Relaxed point defects in Bi14Mo5O36 (C2)

Each is one defect in a periodic cell, named by the atoms that it adds and removes. Nearby atoms may have rearranged, and its site needn't be the most stable one. Unless it was free, the lattice is the bulk crystal's, which may come from another functional.

One interstitial K atom (Bi28KMo10O72, charge +1), loosely relaxed in r2SCAN:
111
Lattice="1.4571 -5.6649 -8.5403 -1.4571 -5.6649 8.5403 -17.2408 -2.8325 -0.0618" pbc="T T T"
O -13.503 -7.92 -7.682
O -0.43 -6.433 -6.842
Bi -9.842 -8.499 -6.621
O -3.307 -7.859 -6.275
O -8.195 -7.266 -5.923
Bi -15.344 -8.529 -5.825
O -5.846 -6.213 -5.401
O -11.089 -7.236 -5.258
O -13.792 -9.876 -4.814
O -13.818 -7.031 -4.813
Bi -3.693 -5.745 -4.793
Bi -6.468 -8.187 -4.589
O 0.741 -7.212 -4.43
O -16.506 -7.177 -4.349
O -1.972 -7.018 -3.875
Bi -9.27 -5.294 -3.925
Bi -12.07 -8.631 -3.825
O -1.928 -4.148 -3.688
Bi -14.998 -11.353 -3.632
O -4.686 -7.149 -3.363
Bi -15.008 -5.688 -3.408
O -4.642 -4.404 -3.264
O -9.935 -9.15 -3.069
O -7.482 -7.117 -2.993
O -7.51 -10.037 -2.819
Bi -0.501 -5.618 -2.812
O -7.561 -4.411 -2.594
Bi -3.256 -8.592 -2.358
O -12.216 -4.959 -2.413
Bi -3.244 -2.923 -2.28
O -12.288 -10.743 -2.232
Bi -5.869 -5.651 -1.955
O -15.221 -9.198 -1.7
Bi -8.561 -8.458 -1.636
O -15.894 -4.045 -1.565
Bi -8.587 -2.775 -1.592
O -13.343 -7.059 -1.524
O -10.312 -6.741 -1.54
O -16.536 -6.699 -1.409
O -16.743 -12.249 -1.227
O -2.246 -10.524 -1.003
O -2.217 -4.855 -1.01
Mo -11.13 -10.998 -0.915
O -1.402 -7.394 -0.899
Mo -11.555 -5.651 -0.879
O -5.279 -9.159 -0.784
O -1.248 -1.867 -0.787
O -5.151 -3.564 -0.668
K -14.31 -11.492 -0.598
Mo -14.27 -8.236 -0.568
Mo -14.611 -3.385 -0.475
O -10.53 -4.336 -0.286
O -10.299 -9.591 -0.187
O -4.047 -6.888 -0.181
O -4.065 -1.183 -0.169
Mo -17.208 -5.663 -0.115
O -13.343 -4.531 0.039
Mo -0.307 -8.441 0.066
O -13.097 -9.339 0.166
O -6.785 -1.39 0.26
O -11.825 -11.955 0.385
O -6.771 -7.096 0.386
Mo -2.779 -5.798 0.418
Mo -2.91 -11.315 0.468
O -11.941 -6.553 0.719
O -16.265 -10.383 0.828
Mo -5.665 -8.409 0.833
O -15.116 -7.522 0.834
Mo -5.703 -2.679 0.802
O -16.039 -4.697 0.893
O -0.734 -3.848 1.174
O -3.918 -10.166 1.343
O -1.041 -9.501 1.291
O -6.821 -9.551 1.545
Bi -8.56 -5.625 1.532
O -3.631 -4.696 1.469
O -6.876 -3.816 1.499
Bi -8.584 -11.272 1.621
O -1.689 -6.647 1.588
Bi -11.325 -8.412 1.949
O -4.77 -7.823 2.298
Bi -13.942 -5.811 2.267
Bi -14.011 -11.399 2.508
O -9.605 -7.226 2.601
Bi -16.827 -8.521 2.686
O -9.756 -4.282 2.812
O -9.67 -9.999 2.998
O -7.365 -6.106 3.187
Bi -2.448 -2.793 3.217
Bi -2.397 -8.459 3.319
O -12.587 -7.232 3.307
O -12.494 -4.302 3.279
O -12.572 -10.057 3.437
O -15.359 -7.005 3.596
O -15.255 -9.907 3.748
Bi -5.133 -5.76 3.718
Bi -7.902 -8.131 3.95
O -0.747 -7.189 4.228
O -0.771 -4.361 4.187
Bi -10.676 -5.367 4.496
O -3.448 -7.012 4.736
O -3.426 -4.13 4.739
Bi -13.554 -8.642 4.828
O -6.134 -7.146 5.183
O -6.098 -4.389 5.209
O -11.324 -8.929 5.37
O -8.905 -7.172 5.608
Bi -1.969 -5.622 5.698
Bi -7.334 -5.599 6.536
O -15.228 -8.069 6.892
O -11.295 -6.343 6.945

One interstitial K atom (Bi28KMo10O72, charge -1), loosely relaxed in r2SCAN:
111
Lattice="1.4571 -5.6649 -8.5403 -1.4571 -5.6649 8.5403 -17.2408 -2.8325 -0.0618" pbc="T T T"
Mo -1.198 -6.187 -8.108
O -13.4 -7.807 -7.501
O 0.09 -6.84 -7.033
O -2.044 -5.2 -6.937
Bi -9.906 -8.551 -6.681
O -3.584 -7.817 -6.175
O -8.19 -7.358 -6.069
Bi -15.205 -8.413 -5.809
O -5.945 -6.13 -5.407
O -11.095 -7.236 -5.304
O -13.807 -6.945 -4.87
Bi -3.74 -5.842 -4.884
O -13.792 -9.851 -4.791
Bi -6.571 -8.186 -4.628
O 0.716 -4.449 -4.273
O -16.509 -10.091 -4.236
Bi -9.375 -5.34 -3.87
Bi -12.076 -8.585 -3.804
O -1.976 -7.066 -3.811
O -1.847 -4.181 -3.571
O -4.679 -7.25 -3.493
Bi -14.759 -11.225 -3.372
O -4.652 -4.398 -3.364
Bi -14.719 -5.558 -3.303
O -9.939 -8.979 -3.213
O -7.609 -7.119 -3.07
Bi -0.333 -5.703 -2.791
O -7.585 -10.005 -2.741
Bi -3.235 -8.588 -2.577
O -7.679 -4.362 -2.612
O -12.402 -5.089 -2.522
O -12.465 -10.646 -2.349
Bi -3.324 -2.946 -2.325
O -15.079 -8.976 -2.01
Bi -5.956 -5.575 -2.011
Bi -8.793 -8.28 -1.617
O -10.159 -6.502 -1.549
Bi -8.886 -2.874 -1.435
O -16.213 -12.607 -1.211
O -16.486 -6.619 -1.232
O -13.126 -7.194 -1.055
O -0.926 -7.742 -1.029
O -1.237 -1.829 -0.974
O -2.244 -10.697 -0.859
Mo -11.587 -11.171 -0.837
Mo -11.694 -5.557 -0.845
O -2.039 -4.465 -0.728
O -5.273 -3.751 -0.744
Mo -14.414 -2.91 -0.564
Mo -14.235 -8.496 -0.503
O -10.39 -9.927 -0.403
O -4.007 -6.456 -0.443
O -10.484 -4.089 -0.421
O -5.475 -9.054 -0.338
Mo -16.927 -11.39 -0.141
O -13.252 -4.204 -0.11
O -3.908 -1.674 -0.099
Mo -0.03 -2.762 0.02
O -13.06 -9.736 0.115
O -6.963 -6.727 0.067
O -6.734 -1.551 0.247
O -15.72 -10.205 0.36
K -2.955 -8.613 0.534
Mo -2.98 -5.358 0.483
O -15.998 -4.511 0.529
O -11.971 -12.014 0.745
Mo -5.724 -2.865 0.846
Mo -6.2 -8.102 0.938
O -11.718 -6.174 0.91
O -14.931 -7.724 1.006
O -0.415 -9.285 1.37
O -1.977 -6.334 1.549
Bi -8.833 -5.718 1.537
O -3.983 -4.318 1.526
O -6.968 -3.949 1.493
O -0.51 -3.742 1.451
Bi -8.7 -11.289 1.568
O -7.447 -9.174 1.613
Bi -11.385 -8.464 1.976
O -4.912 -7.811 2.132
Bi -13.884 -11.479 2.229
Bi -13.919 -5.78 2.207
Bi -16.718 -8.365 2.695
O -7.279 -6.526 2.809
O -9.84 -10.061 2.918
O -9.799 -7.234 2.865
O -9.75 -4.342 2.947
O -12.695 -7.27 3.237
O -12.595 -9.973 3.314
O -12.581 -4.324 3.31
Bi -2.235 -2.869 3.369
Bi -2.28 -8.585 3.562
O -15.366 -6.902 3.618
O -15.327 -9.805 3.79
Bi -5.226 -5.826 3.752
Bi -8.117 -8.228 4.057
O -0.759 -4.42 4.258
O -0.804 -7.305 4.426
Bi -10.729 -5.336 4.636
O -3.517 -7.069 4.724
O -3.438 -4.198 4.734
Bi -13.583 -8.64 4.806
O -6.267 -7.126 5.214
O -6.188 -4.415 5.206
O -11.387 -8.95 5.325
O -8.995 -7.02 5.651
Bi -1.865 -5.762 5.718
O -16.787 -9.305 6.578
Bi -7.497 -5.655 6.558
O -11.942 -6.712 6.985
O -14.856 -7.4 7.147

One interstitial K atom (Bi28KMo10O72, atomic moments summing to 0.9 μB), loosely relaxed in r2SCAN:
111
Lattice="1.4571 -5.6649 -8.5403 -1.4571 -5.6649 8.5403 -17.2408 -2.8325 -0.0618" pbc="T T T"
Mo -1.2 -6.187 -8.098
O -13.471 -7.759 -7.541
O -2.039 -5.194 -6.931
Bi -9.891 -8.519 -6.672
O -3.595 -7.809 -6.178
O -8.19 -7.305 -6.044
Bi -15.223 -8.434 -5.805
O -5.931 -6.107 -5.416
O -11.098 -7.249 -5.313
O -13.803 -6.962 -4.856
Bi -3.717 -5.822 -4.879
O -13.778 -9.876 -4.793
Bi -6.534 -8.157 -4.646
O -16.511 -7.28 -4.313
O -16.504 -10.094 -4.24
Bi -9.357 -5.32 -3.91
Bi -12.07 -8.595 -3.808
O -1.972 -7.07 -3.803
O -1.848 -4.181 -3.578
O -4.671 -7.228 -3.488
Bi -14.787 -11.264 -3.384
O -4.649 -4.382 -3.374
Bi -14.73 -5.572 -3.302
O -9.925 -8.995 -3.236
O -7.588 -7.122 -3.07
Bi -0.351 -5.712 -2.774
O -7.592 -10.035 -2.713
Bi -3.233 -8.577 -2.576
O -7.669 -4.373 -2.622
O -12.419 -5.038 -2.477
O -12.464 -10.664 -2.342
Bi -3.3 -2.94 -2.326
Bi -5.929 -5.576 -2.008
O -15.189 -9.109 -1.922
Bi -8.752 -8.314 -1.656
O -10.256 -6.6 -1.598
Bi -8.808 -2.835 -1.499
O -16.216 -12.574 -1.252
O -13.241 -7.249 -1.181
O -16.477 -6.623 -1.233
O -0.915 -7.715 -0.977
O -1.224 -1.841 -0.971
Mo -11.566 -11.192 -0.857
O -2.255 -10.708 -0.863
Mo -11.626 -5.534 -0.864
O -2.032 -4.478 -0.732
O -5.293 -3.738 -0.74
Mo -14.407 -2.895 -0.558
Mo -14.275 -8.513 -0.502
O -10.436 -9.913 -0.395
O -4.016 -6.452 -0.423
O -10.443 -4.126 -0.449
O -5.473 -9.064 -0.35
Mo -16.936 -11.416 -0.111
O -3.919 -1.671 -0.087
O -13.231 -4.131 -0.023
Mo -0.03 -2.785 0.027
O -13.099 -9.706 0.105
O -6.951 -6.712 0.065
O -6.732 -1.515 0.225
O -15.737 -10.276 0.497
K -2.958 -8.62 0.539
Mo -2.968 -5.363 0.491
O -16.001 -4.548 0.564
O -11.995 -12.015 0.712
O -11.776 -6.229 0.838
Mo -5.734 -2.836 0.834
Mo -6.187 -8.094 0.92
O -14.997 -7.747 0.953
O -0.463 -9.361 1.354
O -3.969 -4.316 1.526
O -7.001 -3.91 1.478
O -0.532 -3.767 1.452
O -1.369 -1.187 1.511
Bi -8.681 -11.263 1.559
O -7.458 -9.138 1.608
O -1.979 -6.339 1.57
Bi -8.771 -5.675 1.556
Bi -11.369 -8.434 1.974
O -4.919 -7.816 2.138
Bi -13.943 -5.761 2.219
Bi -13.916 -11.468 2.255
Bi -16.753 -8.39 2.716
O -9.775 -7.21 2.843
O -7.265 -6.48 2.837
O -9.82 -10.032 2.917
O -9.74 -4.31 2.95
O -12.688 -7.252 3.233
O -12.588 -9.971 3.317
O -12.575 -4.335 3.293
Bi -2.236 -2.879 3.366
Bi -2.263 -8.586 3.565
O -15.368 -6.93 3.605
O -15.313 -9.823 3.797
Bi -5.199 -5.805 3.761
Bi -8.078 -8.216 4.039
O -0.761 -4.42 4.268
O -0.79 -7.293 4.436
Bi -10.719 -5.343 4.608
O -3.507 -7.07 4.74
O -3.433 -4.203 4.748
Bi -13.571 -8.63 4.787
O -6.255 -7.115 5.211
O -6.182 -4.395 5.199
O -11.364 -8.934 5.304
O -8.98 -7.052 5.671
Bi -1.889 -5.751 5.74
O -16.791 -9.314 6.628
Bi -7.462 -5.654 6.562
O -11.881 -6.688 6.978
O -14.846 -7.406 7.152

One interstitial Be atom (BeBi28Mo10O72, charge +2), loosely relaxed in r2SCAN:
111
Lattice="1.4571 -5.6649 -8.5403 -1.4571 -5.6649 8.5403 -17.2408 -2.8325 -0.0618" pbc="T T T"
O -5.495 -6.986 -8.253
O -13.541 -7.715 -7.684
O -0.552 -6.336 -6.749
Bi -9.878 -8.394 -6.609
Bi -15.364 -8.456 -5.818
O -8.306 -7.077 -5.721
O -5.846 -6.174 -5.361
O -11.159 -7.202 -5.333
O -13.856 -6.99 -4.907
O -13.81 -9.831 -4.792
Bi -3.63 -5.816 -4.712
Bi -6.418 -8.143 -4.545
O -16.499 -7.194 -4.303
O 0.723 -7.219 -4.294
Bi -9.349 -5.454 -4.107
Bi -12.147 -8.565 -3.83
O -1.992 -7.104 -3.799
O -1.936 -4.177 -3.661
Bi -14.865 -11.282 -3.372
Bi -14.832 -5.652 -3.39
O -9.852 -8.911 -3.295
O -4.671 -7.177 -3.32
O -4.667 -4.389 -3.222
O -7.38 -7.247 -2.854
Bi -0.406 -5.683 -2.782
O -7.658 -10.22 -2.642
O -12.316 -5.016 -2.438
O -12.524 -10.581 -2.349
Bi -3.193 -8.621 -2.309
O -7.807 -4.757 -2.275
Bi -3.114 -3.003 -2.174
O -15.482 -9.312 -1.766
Bi -5.933 -5.709 -1.846
Bi -8.594 -2.879 -1.68
Bi -8.651 -8.538 -1.615
O -13.55 -7.324 -1.509
O -10.38 -6.767 -1.549
O -16.549 -6.672 -1.439
O -16.476 -12.263 -1.318
Mo -11.601 -11.332 -0.988
O -2.311 -5.006 -0.971
O -2.128 -10.524 -0.922
O -5.275 -9.345 -0.87
Mo -11.475 -5.525 -0.937
O -1.223 -7.48 -0.791
O -1.225 -1.921 -0.734
Mo -14.512 -8.43 -0.553
O -5.235 -3.456 -0.643
Mo -14.287 -2.812 -0.591
O -10.447 -10.07 -0.517
O -10.334 -4.234 -0.512
O -4.169 -1.003 -0.123
Mo -17.226 -11.299 -0.035
O -3.94 -7.226 -0.01
Mo -17.237 -5.774 -0.045
O -13.074 -3.963 0.02
O -13.306 -9.484 0.232
O -6.661 -7.178 0.254
Mo -2.95 -11.214 0.508
Mo -2.8 -5.926 0.502
O -12.088 -12.022 0.629
O -12.022 -6.332 0.615
O -16.033 -10.255 0.766
Mo -5.592 -8.483 0.783
O -15.257 -7.497 0.799
O -16.104 -4.718 0.813
Mo -5.909 -2.673 0.814
O -3.864 -9.917 1.318
O -0.682 -9.457 1.326
O -0.798 -3.938 1.252
O -6.827 -9.624 1.372
O -3.807 -4.856 1.423
O -7.119 -3.85 1.384
Bi -11.523 -8.385 1.633
Bi -8.592 -11.191 1.676
O -1.687 -6.576 1.744
Bi -8.611 -5.753 1.713
Bi -14.014 -11.402 2.195
Bi -14.132 -5.693 2.208
O -4.965 -2.273 2.277
O -5.066 -7.902 2.449
Bi -16.81 -8.484 2.74
O -9.962 -7.278 2.811
O -9.727 -4.303 2.891
O -12.81 -7.343 2.951
O -12.462 -10.025 3.168
O -9.548 -9.844 3.195
O -7.286 -6.196 3.229
O -12.564 -4.288 3.253
Bi -2.311 -2.832 3.341
Bi -2.279 -8.5 3.401
O -15.183 -9.856 3.721
O -15.296 -6.945 3.68
Bi -4.975 -5.748 3.764
Bi -7.159 -8.346 3.908
Be -9.908 -8.293 4.048
O -17.893 -10.055 4.221
O -0.738 -4.36 4.266
Bi -10.832 -5.243 4.478
Bi -13.545 -8.6 4.597
O -3.326 -7.034 4.771
O -3.353 -4.191 4.823
O -11.116 -8.838 5.016
O -8.849 -7.733 5.171
O -5.934 -7.19 5.237
O -6.057 -4.405 5.213
Bi -1.834 -5.646 5.77
Bi -7.29 -5.56 6.556
O -16.807 -9.302 6.794
O -11.997 -6.85 6.811
O -14.86 -7.283 6.992

One interstitial Be atom (BeBi28Mo10O72), loosely relaxed in r2SCAN:
111
Lattice="1.4571 -5.6649 -8.5403 -1.4571 -5.6649 8.5403 -17.2408 -2.8325 -0.0618" pbc="T T T"
Mo -1.24 -5.938 -8.084
O -4.688 -6.496 -7.999
O -13.623 -7.645 -7.71
Bi -9.824 -8.454 -6.669
O -0.26 -6.485 -6.68
O -3.218 -7.901 -6.066
O -8.183 -7.198 -5.866
Bi -15.352 -8.559 -5.69
O -11.124 -7.235 -5.385
O -5.857 -6.201 -5.304
O -13.727 -9.866 -4.754
O -13.772 -6.956 -4.821
Bi -3.652 -5.905 -4.806
Bi -6.508 -8.197 -4.669
O -16.448 -10.009 -4.283
O -16.432 -7.176 -4.251
Bi -9.208 -5.34 -4.155
Bi -12.04 -8.587 -3.85
O -1.914 -7.085 -3.718
O -1.861 -4.107 -3.748
O -4.69 -4.381 -3.393
Bi -14.867 -11.357 -3.329
O -4.649 -7.195 -3.287
Bi -14.843 -5.722 -3.341
O -9.822 -9.039 -3.234
O -7.405 -7.189 -2.921
O -7.53 -4.477 -2.817
O -7.532 -10.164 -2.729
Bi -0.51 -5.587 -2.733
Bi -3.312 -3.02 -2.385
O -12.356 -10.716 -2.337
Bi -3.276 -8.683 -2.284
O -12.374 -5.023 -2.329
Bi -5.872 -5.621 -2.048
O -13.695 -7.525 -1.758
Bi -8.449 -2.83 -1.752
Bi -8.544 -8.521 -1.644
O -10.201 -6.643 -1.609
O -16.852 -12.073 -1.396
O -15.647 -9.501 -1.381
O -16.633 -6.605 -1.365
O -2.614 -5.122 -1.342
O -15.643 -3.923 -1.265
O -2.35 -10.667 -1.04
O -5.628 -3.049 -1.009
Mo -11.4 -11.203 -0.913
Mo -11.399 -5.527 -0.92
O -1.144 -1.596 -0.679
O -5.248 -9.454 -0.567
Mo -14.417 -8.565 -0.53
Mo -14.397 -2.917 -0.522
O -10.392 -9.887 -0.257
O -1.339 -7.142 -0.277
O -10.355 -4.218 -0.316
Mo -0.15 -2.889 0.037
O -3.692 -1.629 -0.042
O -13.157 -9.642 0.12
Mo -0.184 -8.43 0.149
O -4.241 -6.919 0.087
O -13.121 -3.957 0.158
O -6.961 -7.18 0.263
O -12.11 -12.158 0.42
Mo -2.874 -5.556 0.436
O -12.076 -6.453 0.454
Mo -5.51 -8.119 0.743
Be -5.567 -10.721 0.77
O -1.318 -4.025 0.775
Mo -5.437 -2.748 0.801
O -15.056 -7.68 0.888
O -4.27 -4.291 0.854
O -1.069 -9.596 1.145
O -16.219 -10.566 1.189
O -4.017 -10.69 1.293
O -16.377 -5.117 1.291
O -7.019 -3.371 1.434
Bi -8.361 -11.265 1.522
O -6.624 -9.747 1.502
Bi -8.468 -5.492 1.458
Bi -11.269 -8.45 1.825
O -2.379 -6.134 2.066
Bi -14.022 -11.419 2.257
Bi -14.026 -5.764 2.272
O -4.942 -7.933 2.432
O -9.538 -7.179 2.382
O -9.639 -9.927 2.793
O -9.693 -4.285 2.838
Bi -16.745 -8.512 2.874
O -7.234 -6.043 3.056
O -12.494 -9.995 3.239
O -12.544 -7.215 3.166
O -12.491 -4.321 3.243
Bi -2.311 -8.356 3.397
Bi -2.363 -2.751 3.396
Bi -7.807 -8.122 3.683
O -15.246 -6.982 3.711
Bi -5 -5.754 3.706
O -15.208 -9.82 3.788
O -17.893 -10.02 4.248
O -17.853 -7.186 4.34
Bi -10.714 -5.331 4.442
Bi -13.455 -8.588 4.696
O -3.38 -7 4.794
O -3.351 -4.143 4.878
O -6.074 -7.179 5.016
O -6.026 -4.445 5.23
O -11.268 -9.039 5.297
O -8.878 -7.2 5.363
Bi -1.907 -5.584 5.841
Bi -7.34 -5.8 6.408
O -15.221 -7.573 6.719
O -11.625 -6.611 6.933

One interstitial Be atom (BeBi28Mo10O72, charge +1, atomic moments summing to 0.9 μB), loosely relaxed in r2SCAN:
111
Lattice="1.4571 -5.6649 -8.5403 -1.4571 -5.6649 8.5403 -17.2408 -2.8325 -0.0618" pbc="T T T"
O -13.599 -7.688 -7.698
O -0.502 -6.335 -6.717
Bi -9.847 -8.537 -6.627
O -3.131 -7.785 -6.231
O -8.159 -7.256 -5.902
Bi -15.363 -8.53 -5.773
O -5.785 -6.191 -5.486
O -11.106 -7.218 -5.357
O -13.819 -6.99 -4.881
O -13.779 -9.848 -4.768
Bi -3.601 -5.737 -4.787
Bi -6.464 -8.132 -4.595
O -16.482 -10.011 -4.32
O -16.475 -7.178 -4.281
Bi -9.206 -5.222 -4.269
Bi -12.078 -8.546 -3.848
O -1.959 -7.059 -3.8
O -1.887 -4.166 -3.667
Bi -14.881 -11.365 -3.351
O -4.64 -7.095 -3.364
Bi -14.855 -5.694 -3.365
O -4.634 -4.298 -3.313
O -9.865 -8.996 -3.22
O -7.426 -7.09 -2.948
Bi -0.419 -5.67 -2.773
O -7.42 -4.358 -2.78
O -7.564 -10.025 -2.699
O -12.459 -4.929 -2.364
O -12.438 -10.686 -2.32
Bi -3.202 -8.584 -2.324
Bi -3.128 -3.002 -2.194
Bi -5.855 -5.658 -1.962
O -13.703 -7.429 -1.762
O -10.338 -6.608 -1.763
Bi -8.581 -2.827 -1.692
Bi -8.61 -8.378 -1.63
O -15.628 -9.455 -1.544
O -15.611 -3.871 -1.453
O -16.463 -6.684 -1.414
O -16.602 -12.273 -1.319
O -2.488 -5.08 -1.08
Mo -11.43 -11.208 -0.952
O -2.231 -10.53 -0.993
Mo -11.5 -5.512 -0.982
O -5.453 -9.07 -0.84
O -1.167 -1.91 -0.76
O -1.272 -7.421 -0.688
O -5.087 -3.562 -0.67
Mo -14.539 -8.434 -0.589
Mo -14.411 -2.915 -0.561
O -10.422 -9.863 -0.357
O -10.436 -4.256 -0.348
Mo -17.234 -5.799 -0.052
O -3.974 -1.21 -0.141
Mo -0.083 -8.502 0.07
O -13.168 -3.99 0.117
O -13.283 -9.46 0.155
O -4.024 -7.068 0.275
O -6.782 -6.857 0.307
O -6.65 -1.466 0.336
O -12.136 -12.038 0.445
O -12.17 -6.484 0.392
Mo -2.916 -11.269 0.504
Mo -2.81 -5.784 0.57
Mo -5.712 -8.303 0.823
O -15.213 -7.537 0.81
Mo -5.512 -2.724 0.868
O -16.154 -10.437 1.001
O -0.933 -4.106 0.986
O -16.257 -4.868 1.116
O -4.035 -10.12 1.243
O -0.924 -9.544 1.232
O -7.431 -9.319 1.251
Bi -8.434 -11.508 1.374
Bi -8.341 -5.612 1.492
O -3.736 -4.592 1.458
Bi -11.595 -8.407 1.602
O -6.63 -3.84 1.67
Be -8.76 -8.814 1.831
O -9.457 -7.49 1.784
O -1.756 -6.508 1.842
Bi -14.042 -11.441 2.233
Bi -14.105 -5.684 2.271
O -9.588 -9.959 2.55
O -5.262 -8.061 2.56
Bi -16.813 -8.544 2.778
O -9.765 -4.339 2.844
O -12.617 -7.207 3.078
O -12.49 -9.999 3.193
O -7.397 -6.162 3.278
O -12.528 -4.305 3.28
Bi -2.354 -2.766 3.331
Bi -2.299 -8.458 3.398
O -15.185 -9.85 3.729
O -15.258 -6.959 3.696
Bi -5.137 -5.798 3.765
O -17.915 -10.049 4.224
Bi -7.555 -8.233 4.273
O -17.914 -7.2 4.27
Bi -10.704 -5.255 4.52
Bi -13.529 -8.565 4.635
O -3.391 -7.016 4.744
O -3.362 -4.115 4.825
O -11.243 -8.984 5.216
O -6.046 -7.13 5.32
O -6.045 -4.384 5.252
O -8.83 -7.156 5.666
Bi -1.912 -5.61 5.782
Bi -7.336 -5.468 6.639
O -15.115 -7.544 6.777
O -11.69 -6.667 6.904

One interstitial Li atom (Bi28LiMo10O72, charge +1), loosely relaxed in r2SCAN:
111
Lattice="1.4571 -5.6649 -8.5403 -1.4571 -5.6649 8.5403 -17.2408 -2.8325 -0.0618" pbc="T T T"
O -13.657 -7.644 -7.703
O -0.31 -6.514 -6.938
Bi -9.871 -8.454 -6.631
O -3.297 -7.884 -6.28
O -8.19 -7.233 -5.932
Bi -15.348 -8.495 -5.812
O -5.891 -6.157 -5.369
O -11.122 -7.245 -5.269
O -13.808 -9.909 -4.841
O -13.83 -7.037 -4.825
Bi -3.681 -5.734 -4.776
Bi -6.488 -8.145 -4.571
O 0.718 -7.2 -4.344
O 0.716 -4.348 -4.299
Bi -9.255 -5.305 -3.972
O -1.984 -7.037 -3.873
Bi -12.097 -8.658 -3.818
O -1.958 -4.151 -3.742
Bi -14.931 -11.337 -3.521
Bi -14.94 -5.671 -3.375
O -4.704 -7.143 -3.343
O -9.888 -9.008 -3.213
O -4.619 -4.401 -3.245
O -7.49 -7.13 -2.931
Bi -0.467 -5.685 -2.847
O -7.56 -10.051 -2.699
O -7.543 -4.388 -2.686
O -12.335 -10.828 -2.398
Bi -3.24 -8.602 -2.355
O -12.474 -5.007 -2.273
Bi -3.201 -2.92 -2.312
Bi -5.873 -5.637 -1.95
O -15.535 -9.34 -1.776
O -15.53 -3.798 -1.742
Bi -8.639 -8.451 -1.631
O -10.304 -6.622 -1.574
Bi -8.61 -2.777 -1.604
O -13.385 -7.536 -1.504
O -16.551 -12.242 -1.253
O -16.332 -6.704 -1.287
O -2.202 -10.507 -0.976
O -1.3 -7.461 -0.977
Mo -11.437 -11.177 -0.89
Mo -11.512 -5.534 -0.852
O -2.126 -4.828 -0.942
O -1.091 -1.9 -0.933
O -5.184 -9.228 -0.711
Mo -14.427 -8.596 -0.593
O -5.145 -3.571 -0.616
Mo -14.503 -3.044 -0.482
Li -14.659 -11.634 -0.431
O -10.53 -9.758 -0.327
O -10.471 -4.205 -0.316
O -3.994 -6.884 -0.24
O -4.033 -1.169 -0.175
O -13.383 -9.963 -0.076
Mo -17.125 -5.654 -0.095
Mo -0.181 -8.446 0.02
O -13.216 -4.086 0.172
O -6.752 -7.093 0.308
O -6.778 -1.354 0.284
Mo -2.721 -5.824 0.421
Mo -2.857 -11.336 0.477
O -11.986 -12.083 0.559
O -16.103 -10.392 0.745
O -12.004 -6.41 0.657
O -15.943 -4.585 0.739
Mo -5.662 -8.39 0.825
Mo -5.719 -2.678 0.826
O -14.955 -7.785 0.921
O -0.898 -9.491 1.258
O -0.6 -3.782 1.271
O -3.798 -10.228 1.465
O -1.563 -6.687 1.508
O -3.536 -4.766 1.541
O -6.915 -3.794 1.525
Bi -8.579 -11.27 1.583
O -6.824 -9.511 1.565
Bi -8.574 -5.621 1.569
Bi -11.328 -8.447 1.944
O -4.728 -7.798 2.247
Bi -13.962 -5.806 2.248
Bi -14.001 -11.424 2.433
O -9.655 -7.245 2.599
Bi -16.769 -8.508 2.715
O -9.755 -9.962 2.896
O -9.738 -4.306 2.867
O -7.352 -6.162 3.169
Bi -2.353 -8.49 3.316
O -12.575 -7.24 3.286
O -12.532 -4.351 3.278
Bi -2.386 -2.828 3.258
O -12.557 -10.01 3.381
O -15.287 -7.024 3.657
Bi -5.118 -5.765 3.733
O -15.237 -9.912 3.778
Bi -7.912 -8.151 3.982
O -0.722 -4.356 4.215
O -0.729 -7.202 4.264
Bi -10.729 -5.317 4.518
O -3.432 -7.023 4.724
Bi -13.56 -8.597 4.774
O -3.397 -4.157 4.755
O -6.13 -7.175 5.176
O -6.107 -4.398 5.218
O -11.352 -8.989 5.378
O -8.935 -7.142 5.6
Bi -1.915 -5.662 5.697
Bi -7.337 -5.607 6.556
O -11.572 -6.542 7.039
O -15.156 -7.483 7.084
